Relaxed structures from a DFT study of these cases:
- a regular Si-Si bond with added NH near the interface of SiO2 on Si(001) (model 3)
- a regular Si-Si bond near the interface of SiO2 on Si(001) (model 3)

They can include metastable forms and reference structures, such as a clean host or a free molecule. Learned potentials proposed many of the starting structures, and made any amorphous part.

A periodic cell (H7NO69Si133), relaxed in r2SCAN:
210
Lattice="10.8886 0 0 0 10.8886 0 0.5359 0.1607 30.0152" pbc="T T T"
O 2.829 8.197 0.146
O 8.335 2.713 0.238
Si 4.412 4.116 0.622
Si 1.672 7.109 0.601
Si 3.947 9.32 0.624
Si 1.302 1.292 0.703
Si 9.158 9.105 0.748
Si 7.265 1.569 0.762
Si 9.446 3.782 0.832
Si 7.47 7.385 0.766
Si 2.837 5.42 1.843
Si 5.597 8.219 1.94
Si 2.852 0.047 1.958
Si 5.697 2.784 2.044
Si 8.343 5.53 1.967
Si 0.114 8.221 1.969
Si 8.321 10.857 2.093
Si 0.064 2.626 2.168
Si 4.253 1.397 3.315
Si 1.51 4.096 3.316
Si 4.243 6.773 3.259
Si 1.484 9.586 3.342
Si 7.004 4.175 3.394
Si 9.739 6.802 3.372
Si 6.865 9.576 3.404
Si 9.655 1.278 3.517
Si 2.881 8.173 4.631
Si 2.887 2.751 4.68
Si 0.19 5.45 4.732
Si 5.585 5.484 4.72
Si 8.309 8.182 4.686
Si 5.561 0.058 4.756
Si 8.32 2.756 4.755
Si 0.182 10.869 4.815
Si 1.542 1.403 6.094
Si 6.946 1.407 6.102
Si 4.237 4.104 6.067
Si 9.707 4.098 6.097
Si 1.548 6.836 6.059
Si 6.963 6.837 6.08
Si 4.209 9.536 6.058
Si 9.671 9.509 6.1
Si 5.595 2.763 7.448
Si 2.893 5.475 7.429
Si 8.331 5.464 7.437
Si 0.161 8.162 7.44
Si 5.599 8.207 7.43
Si 2.88 10.906 7.44
Si 8.338 10.923 7.431
Si 0.182 2.757 7.462
Si 4.24 1.395 8.789
Si 9.704 1.389 8.809
Si 1.527 4.141 8.817
Si 6.973 4.106 8.809
Si 4.256 6.824 8.797
Si 9.7 6.807 8.812
Si 1.51 9.546 8.794
Si 6.978 9.567 8.782
Si 5.636 0.064 10.121
Si 2.894 2.772 10.147
Si 2.873 8.177 10.142
Si 8.327 8.181 10.136
Si 8.353 2.76 10.174
Si 5.622 5.47 10.167
Si 11.058 5.481 10.212
Si 11.058 10.91 10.166
Si 4.293 9.547 11.415
Si 1.552 1.404 11.496
Si 6.977 1.408 11.525
Si 4.249 4.122 11.53
Si 6.996 6.815 11.53
Si 9.681 9.532 11.497
Si 9.7 4.114 11.578
Si 1.528 6.858 11.583
Si 5.601 8.197 12.81
Si 2.998 10.934 12.753
Si 8.294 10.857 12.84
Si 11.067 2.712 12.894
Si 5.65 2.813 12.895
Si 2.913 5.479 12.922
Si 11.034 8.251 12.932
Si 8.355 5.506 12.963
Si 1.593 9.701 14.12
Si 4.452 1.252 14.162
Si 9.631 1.329 14.168
Si 4.257 6.927 14.241
Si 6.972 9.457 14.22
Si 1.495 4.14 14.256
Si 6.931 4.203 14.342
Si 9.695 6.888 14.369
O 3.593 1.957 15.359
Si 0.343 0.241 15.497
Si 8.302 2.71 15.525
Si 2.786 8.265 15.521
Si 11.056 5.46 15.64
Si 5.682 10.799 15.599
Si 5.673 5.736 15.706
Si 8.24 8.182 15.701
Si 2.795 3.207 15.988
N 10.772 9.921 16.666
Si 9.963 3.724 16.776
Si 7.207 1.159 16.904
Si 1.672 6.733 16.944
Si 4.057 9.65 16.874
Si 4.068 4.79 17.043
Si 0.543 1.95 17.127
Si 9.204 9.621 17.218
O 2.026 2.608 17.317
Si 6.884 7.074 17.279
H 0.583 9.868 17.4
H 3.178 10.656 17.549
O 8.285 10.953 17.505
O 2.936 5.876 17.574
O 6.525 2.022 18.117
H 9.599 4.034 18.166
O 0.842 7.411 18.183
O 4.867 4.133 18.306
Si 5.371 8.517 18.415
O 10.991 1.194 18.504
O 9.444 8.812 18.629
Si 6.168 3.387 18.912
O 7.452 4.38 18.957
O 9.532 6.226 19.072
Si 10.415 7.589 19.11
Si 7.919 5.931 19.17
O 5.967 9.783 19.301
O 4.733 7.488 19.536
Si 10.812 1.169 20.102
O 5.773 3.005 20.413
O 9.236 1.114 20.521
O 10.944 8.006 20.582
O 0.609 2.502 20.674
O 7.621 6.291 20.739
O 0.599 10.674 20.653
O 4.589 0.702 20.836
Si 5.601 10.334 20.789
O 3.188 2.882 21.062
Si 4.498 7.6 21.141
Si 4.646 2.257 21.287
O 1.513 4.889 21.398
O 2.964 7.191 21.443
Si 10.873 9.387 21.434
O 6.973 10.828 21.462
Si 1.7 3.268 21.578
O 4.864 9.121 21.581
Si 8.534 0.215 21.683
O 9.31 9.686 21.751
O 5.429 6.602 21.999
Si 6.934 6.056 22.192
Si 2.252 6.015 22.298
O 6.933 4.492 22.636
O 5.157 2.462 22.814
O 0.79 9.175 22.815
O 8.706 0.99 23.082
O 1.417 2.775 23.088
O 3.399 5.205 23.105
O 1.278 6.663 23.406
O 7.633 6.911 23.379
Si 6.151 3.459 23.622
H 1.871 3.199 23.824
Si 0.621 8.034 23.95
O 9.957 7.74 24.189
Si 8.058 1.205 24.537
O 7.155 2.548 24.501
Si 3.868 5.109 24.637
O 5.288 4.354 24.659
Si 8.545 7.191 24.687
O 7.17 10.781 24.93
O 2.705 4.2 25.314
O 4.005 6.572 25.301
O 1.285 8.531 25.32
O 8.738 5.796 25.507
O 9.287 1.431 25.563
O 7.927 8.331 25.669
O 5.414 8.82 25.721
H 2.768 10.538 25.766
Si 6.866 9.531 25.925
O 0.743 2.678 26.184
Si 4.512 7.647 26.406
Si 2.102 9.402 26.412
Si 2.025 3.555 26.627
Si 10.139 2.232 26.671
O 9.347 3.612 27.011
Si 8.972 5.193 26.992
O 3.221 8.389 27.047
O 3.127 2.608 27.332
O 5.309 4.135 27.412
O 6.931 10.157 27.426
O 5.369 6.815 27.511
O 1.088 9.973 27.539
O 1.64 4.776 27.604
O 5.385 1.434 27.733
O 10.191 6.033 27.689
O 7.601 5.389 27.819
O 10.34 1.194 27.906
Si 4.58 2.807 28.008
Si 6.017 5.442 28.085
Si 6.164 0.22 28.488
Si 0.584 5.535 28.558
Si 11.027 10.768 28.578
O 9.927 9.736 29.185
O 1.381 6.737 29.289
H 7.722 7.308 29.348
O 5.106 10.188 29.298
O 7.228 0.92 29.478
O 4.428 3.105 29.596
O 10.916 4.458 29.616
H 2.35 2.393 29.719
O 5.763 5.361 29.692
O 0.974 0.332 29.884

A periodic cell (H7NO69Si133), relaxed in r2SCAN:
210
Lattice="10.8886 0 0 0 10.8886 0 0.5359 0.1607 30.0152" pbc="T T T"
O 2.827 8.193 0.145
O 8.334 2.704 0.244
Si 4.419 4.108 0.628
Si 1.671 7.103 0.601
Si 3.95 9.314 0.618
Si 1.3 1.293 0.71
Si 9.159 9.098 0.748
Si 7.265 1.559 0.77
Si 9.444 3.776 0.837
Si 7.468 7.379 0.769
Si 2.835 5.412 1.843
Si 5.593 8.213 1.942
Si 2.85 0.04 1.958
Si 8.338 5.522 1.972
Si 0.11 8.209 1.971
Si 5.694 2.774 2.053
Si 8.318 10.846 2.097
Si 0.059 2.62 2.176
Si 4.243 1.391 3.325
Si 1.504 4.092 3.321
Si 4.237 6.766 3.261
Si 1.478 9.575 3.341
Si 6.999 4.166 3.401
Si 9.731 6.794 3.38
Si 6.857 9.569 3.41
Si 9.647 1.269 3.521
Si 2.87 8.161 4.635
Si 2.874 2.745 4.692
Si 0.18 5.439 4.74
Si 5.575 5.474 4.723
Si 8.297 8.173 4.694
Si 5.549 0.048 4.765
Si 8.31 2.744 4.762
Si 0.17 10.853 4.814
Si 1.522 1.385 6.095
Si 6.932 1.4 6.113
Si 4.226 4.103 6.078
Si 9.697 4.083 6.104
Si 1.537 6.826 6.067
Si 6.946 6.828 6.085
Si 4.192 9.525 6.065
Si 9.656 9.502 6.108
Si 8.313 5.449 7.436
Si 2.88 5.471 7.448
Si 0.146 8.151 7.443
Si 5.577 8.194 7.439
Si 2.856 10.893 7.445
Si 8.316 10.91 7.445
Si 0.159 2.729 7.47
Si 5.579 2.757 7.458
Si 4.217 1.383 8.789
Si 9.668 1.377 8.835
Si 1.522 4.101 8.809
Si 6.955 4.104 8.822
Si 4.234 6.831 8.828
Si 9.683 6.789 8.805
Si 1.486 9.536 8.805
Si 6.949 9.555 8.794
Si 5.599 0.055 10.13
Si 8.301 8.156 10.13
Si 2.885 2.748 10.168
Si 8.306 2.748 10.205
Si 11.04 5.433 10.173
Si 5.604 5.465 10.185
Si 2.854 8.199 10.179
Si 11.028 10.89 10.182
Si 1.525 1.381 11.512
Si 1.506 6.793 11.532
Si 6.973 6.816 11.55
Si 9.634 9.507 11.498
Si 4.254 9.6 11.481
Si 6.896 1.407 11.556
Si 4.251 4.103 11.553
Si 9.686 4.102 11.573
Si 5.578 8.217 12.826
Si 8.217 10.838 12.824
Si 2.953 0.091 12.864
Si 11.053 2.705 12.889
Si 2.902 5.462 12.908
Si 10.978 8.127 12.85
Si 5.585 2.792 12.995
Si 8.335 5.476 12.96
Si 1.573 9.492 14.004
Si 9.587 1.294 14.106
Si 1.544 4.08 14.249
Si 4.278 6.89 14.231
Si 6.866 9.531 14.267
Si 4.21 1.458 14.394
Si 6.98 4.154 14.381
Si 9.658 6.847 14.369
Si 11.133 10.858 15.263
Si 2.792 8.194 15.511
Si 8.367 2.64 15.586
Si 11.063 5.407 15.614
Si 5.739 5.736 15.688
Si 8.201 8.204 15.684
Si 5.553 10.903 15.675
Si 3.033 3.022 15.783
O 1.177 1.139 15.937
N 10.722 9.949 16.653
Si 10.082 3.657 16.82
Si 4.143 4.695 16.922
Si 1.697 6.636 16.909
Si 4 9.608 16.898
Si 7.203 1.124 16.968
Si 0.85 2.079 17.237
Si 9.187 9.583 17.231
O 2.354 2.701 17.313
Si 6.899 7.074 17.283
H 0.578 9.98 17.341
O 2.943 5.705 17.459
H 3.093 10.538 17.638
O 8.242 10.883 17.561
O 6.587 1.99 18.208
H 9.661 3.995 18.188
O 4.912 4.076 18.223
O 0.9 7.323 18.17
Si 5.358 8.484 18.402
O 0.396 1.204 18.529
O 9.502 8.768 18.621
Si 6.196 3.391 18.913
O 7.481 4.385 18.939
O 9.57 6.197 19.072
Si 10.477 7.546 19.095
Si 7.953 5.931 19.167
O 5.954 9.77 19.257
O 4.739 7.467 19.544
Si 10.936 1.143 20.109
O 9.339 1.06 20.446
O 5.769 3.083 20.423
O 11.017 7.979 20.561
O 0.641 2.491 20.743
O 7.653 6.29 20.735
O 0.698 10.642 20.669
O 4.662 0.722 20.815
Si 5.646 10.334 20.751
O 3.212 2.857 21.106
Si 4.531 7.606 21.152
Si 4.689 2.269 21.294
O 1.559 4.887 21.422
Si 10.943 9.352 21.427
O 7.051 10.802 21.372
O 3.002 7.199 21.481
Si 8.606 0.193 21.62
Si 1.737 3.268 21.629
O 4.909 9.133 21.565
O 9.38 9.665 21.727
O 5.469 6.614 22.008
Si 6.972 6.062 22.192
Si 2.303 6.008 22.325
O 6.973 4.5 22.643
O 5.218 2.45 22.817
O 0.836 9.134 22.819
O 8.736 0.984 23.018
O 1.451 2.798 23.145
O 3.455 5.189 23.117
O 1.33 6.636 23.446
O 7.676 6.921 23.373
Si 6.205 3.454 23.625
H 1.912 3.223 23.876
Si 0.663 8.01 23.97
O 10.002 7.712 24.211
Si 8.116 1.189 24.491
O 7.222 2.54 24.483
O 5.336 4.332 24.673
Si 3.921 5.097 24.651
Si 8.576 7.182 24.693
O 7.228 10.769 24.904
O 2.75 4.203 25.336
O 4.062 6.564 25.304
O 1.321 8.528 25.335
O 9.359 1.412 25.502
O 8.736 5.78 25.507
O 7.966 8.328 25.672
O 5.455 8.819 25.715
H 2.797 10.537 25.792
Si 6.907 9.533 25.914
O 0.776 2.678 26.18
Si 4.559 7.645 26.407
Si 2.138 9.393 26.431
Si 10.171 2.213 26.64
Si 2.055 3.55 26.638
O 9.36 3.581 26.983
Si 8.986 5.164 26.985
O 3.265 8.38 27.05
O 3.145 2.591 27.34
O 5.316 4.133 27.418
O 6.957 10.167 27.413
O 5.418 6.813 27.514
O 1.665 4.76 27.625
O 1.121 9.949 27.564
O 5.405 1.429 27.734
O 10.21 6.003 27.671
O 7.625 5.352 27.831
O 10.356 1.167 27.872
Si 4.597 2.799 28.014
Si 6.04 5.431 28.093
Si 6.18 0.211 28.485
Si 0.594 5.52 28.561
Si 11.04 10.755 28.576
O 9.936 9.729 29.184
O 1.379 6.731 29.29
O 5.121 10.171 29.289
H 7.72 7.301 29.35
O 7.236 0.907 29.485
O 4.443 3.094 29.602
O 10.914 4.451 29.62
H 2.355 2.399 29.733
O 5.775 5.352 29.699
O 0.969 0.342 29.884

A periodic cell (H7NO69Si133), relaxed in HSE06:
210
Lattice="10.8886 0 0 0 10.8886 0 0.5359 0.1607 30.0152" pbc="T T T"
O 2.829 8.196 0.177
O 8.325 2.716 0.277
Si 4.419 4.127 0.64
Si 1.675 7.105 0.626
Si 3.949 9.318 0.645
Si 1.299 1.293 0.727
Si 7.258 1.568 0.79
Si 7.474 7.389 0.805
Si 9.164 9.111 0.771
Si 9.437 3.783 0.865
Si 2.842 5.424 1.867
Si 2.838 0.037 1.982
Si 8.335 5.528 2.002
Si 0.109 8.213 1.99
Si 5.593 8.22 1.967
Si 5.684 2.781 2.066
Si 8.313 10.855 2.115
Si 0.057 2.622 2.191
Si 4.234 1.397 3.338
Si 1.503 4.097 3.333
Si 4.236 6.775 3.283
Si 6.989 4.172 3.417
Si 9.729 6.802 3.399
Si 1.472 9.577 3.363
Si 6.854 9.578 3.426
Si 9.643 1.277 3.537
Si 2.869 2.752 4.703
Si 0.18 5.445 4.75
Si 5.57 5.481 4.738
Si 2.867 8.167 4.651
Si 8.293 8.181 4.704
Si 5.543 0.058 4.774
Si 8.304 2.751 4.771
Si 0.163 10.86 4.827
Si 1.516 1.393 6.102
Si 6.926 1.408 6.119
Si 4.219 4.11 6.086
Si 9.692 4.092 6.108
Si 1.533 6.831 6.076
Si 6.942 6.837 6.093
Si 4.187 9.535 6.072
Si 9.649 9.51 6.116
Si 8.309 5.457 7.438
Si 0.141 8.158 7.445
Si 5.572 8.203 7.442
Si 2.851 10.902 7.447
Si 8.31 10.919 7.447
Si 0.152 2.737 7.472
Si 5.573 2.766 7.461
Si 2.875 5.478 7.453
Si 4.211 1.392 8.787
Si 9.66 1.386 8.833
Si 1.515 4.11 8.809
Si 6.949 4.112 8.819
Si 4.228 6.841 8.828
Si 9.677 6.798 8.803
Si 1.479 9.544 8.802
Si 6.943 9.564 8.793
Si 5.592 0.065 10.124
Si 8.295 8.164 10.123
Si 2.879 2.756 10.162
Si 8.297 2.757 10.199
Si 11.034 5.445 10.168
Si 5.598 5.474 10.178
Si 2.846 8.208 10.174
Si 11.021 10.898 10.174
Si 1.519 1.388 11.499
Si 6.887 1.417 11.549
Si 4.244 4.112 11.54
Si 1.5 6.803 11.526
Si 6.965 6.826 11.538
Si 9.627 9.517 11.487
Si 4.245 9.609 11.47
Si 9.677 4.114 11.559
Si 10.971 8.141 12.839
Si 5.569 8.226 12.809
Si 8.209 10.845 12.809
Si 2.945 0.1 12.85
Si 11.045 2.716 12.866
Si 2.898 5.471 12.894
Si 8.325 5.486 12.942
Si 5.575 2.802 12.983
Si 1.566 9.506 13.995
Si 9.581 1.307 14.08
Si 1.535 4.087 14.224
Si 4.272 6.899 14.214
Si 6.855 9.538 14.248
Si 9.646 6.859 14.346
Si 4.198 1.466 14.377
Si 6.969 4.168 14.361
Si 11.125 10.882 15.243
Si 2.789 8.202 15.492
Si 8.359 2.651 15.552
Si 11.056 5.418 15.575
Si 5.731 5.749 15.672
Si 8.184 8.207 15.663
Si 5.543 10.912 15.652
Si 3.011 3.026 15.762
O 1.161 1.163 15.921
N 10.704 9.978 16.629
Si 10.068 3.678 16.78
Si 7.194 1.139 16.935
Si 4.13 4.698 16.893
Si 1.688 6.639 16.878
Si 3.999 9.614 16.88
Si 0.832 2.105 17.219
Si 9.172 9.597 17.196
O 2.335 2.719 17.292
Si 6.888 7.083 17.276
H 0.556 9.999 17.319
O 2.932 5.71 17.424
O 8.225 10.891 17.524
H 3.089 10.544 17.611
H 9.634 4.038 18.136
O 0.879 7.32 18.131
O 6.585 2.013 18.168
O 4.907 4.084 18.188
Si 5.35 8.498 18.395
O 0.37 1.248 18.519
O 9.486 8.767 18.574
Si 6.186 3.403 18.885
O 7.468 4.399 18.923
O 9.558 6.212 19.069
Si 10.466 7.558 19.062
Si 7.945 5.939 19.162
O 5.937 9.786 19.245
O 4.738 7.487 19.543
Si 10.924 1.18 20.1
O 5.753 3.088 20.39
O 9.334 1.102 20.458
O 11.017 8.018 20.513
O 0.685 10.676 20.646
O 0.639 2.521 20.733
O 7.648 6.283 20.732
Si 5.637 10.352 20.736
O 4.649 0.735 20.8
O 3.205 2.876 21.097
Si 4.537 7.627 21.149
Si 4.679 2.282 21.272
O 7.043 10.826 21.346
O 1.561 4.906 21.436
Si 10.932 9.38 21.39
O 3.012 7.21 21.48
Si 8.595 0.211 21.609
Si 1.735 3.288 21.626
O 4.906 9.155 21.556
O 9.368 9.684 21.681
O 5.484 6.653 22.012
Si 6.977 6.077 22.194
Si 2.303 6.033 22.331
O 6.949 4.52 22.649
O 5.213 2.461 22.79
O 0.812 9.159 22.785
O 8.721 0.963 23.026
O 1.453 2.803 23.135
O 3.446 5.22 23.134
O 1.323 6.678 23.433
O 7.704 6.921 23.371
Si 6.186 3.459 23.615
H 1.894 3.234 23.871
Si 0.66 8.053 23.952
O 10.006 7.752 24.229
Si 8.103 1.197 24.492
O 7.207 2.542 24.461
O 5.307 4.31 24.673
Si 3.909 5.103 24.664
Si 8.585 7.204 24.698
O 7.215 10.788 24.93
O 2.727 4.224 25.346
O 4.075 6.56 25.322
O 1.338 8.594 25.295
O 9.345 1.442 25.496
O 8.757 5.813 25.524
O 7.954 8.348 25.665
O 5.448 8.825 25.74
H 2.816 10.574 25.838
Si 6.896 9.547 25.93
O 0.771 2.682 26.195
Si 4.552 7.648 26.423
Si 2.137 9.417 26.432
Si 10.161 2.225 26.641
Si 2.045 3.562 26.649
O 9.361 3.6 26.985
Si 8.99 5.183 26.996
O 3.247 8.381 27.043
O 3.147 2.616 27.347
O 5.329 4.137 27.435
O 6.938 10.179 27.43
O 5.401 6.818 27.535
O 1.646 4.758 27.644
O 1.102 9.95 27.559
O 10.207 6.01 27.702
O 5.388 1.438 27.771
O 7.622 5.374 27.828
O 10.338 1.163 27.859
Si 4.593 2.817 28.031
Si 6.041 5.441 28.106
Si 6.171 0.221 28.51
Si 0.589 5.522 28.588
Si 11.033 10.765 28.575
O 9.942 9.742 29.211
O 1.387 6.72 29.32
O 5.125 10.18 29.325
H 7.729 7.3 29.389
O 7.229 0.918 29.505
O 4.426 3.128 29.612
O 10.905 4.463 29.652
O 5.784 5.359 29.711
H 2.388 2.405 29.779
O 0.974 0.37 29.865
